Relaxed crystal structures

B2C18O4F12 (P21/c), relaxed in r2SCAN+rVV10:
{"group": "P2_1/c", "cell": {"a": 5.935, "b": 13.66, "c": 11.144, "beta": 120.11}, "sites": [["B", "4e", 0.1891, 0.1223, 0.1538], ["C", "4e", 0.0216, 0.6346, 0.9729], ["C", "4e", 0.1016, 0.6481, 0.783], ["C", "4e", 0.1267, 0.0966, 0.8042], ["C", "4e", 0.1758, 0.6673, 0.9202], ["C", "4e", 0.2047, 0.0825, 0.6109], ["C", "4e", 0.2086, 0.0791, 0.9479], ["C", "4e", 0.2822, 0.061, 0.7488], ["C", "4e", 0.4289, 0.0211, 0.0293], ["C", "4e", 0.4965, 0.0005, 0.1668], ["O", "4e", 0.0752, 0.117, -0.0004], ["O", "4e", 0.3643, 0.0365, 0.2205], ["F", "4e", -0.011, 0.1193, 0.181], ["F", "4e", 0.0899, 0.6522, 0.1029], ["F", "4e", 0.2609, 0.6793, 0.741], ["F", "4e", 0.3348, 0.2061, 0.2008], ["F", "4e", 0.3412, 0.0547, 0.552], ["F", "4e", 0.391, 0.7167, 0.9997]]}
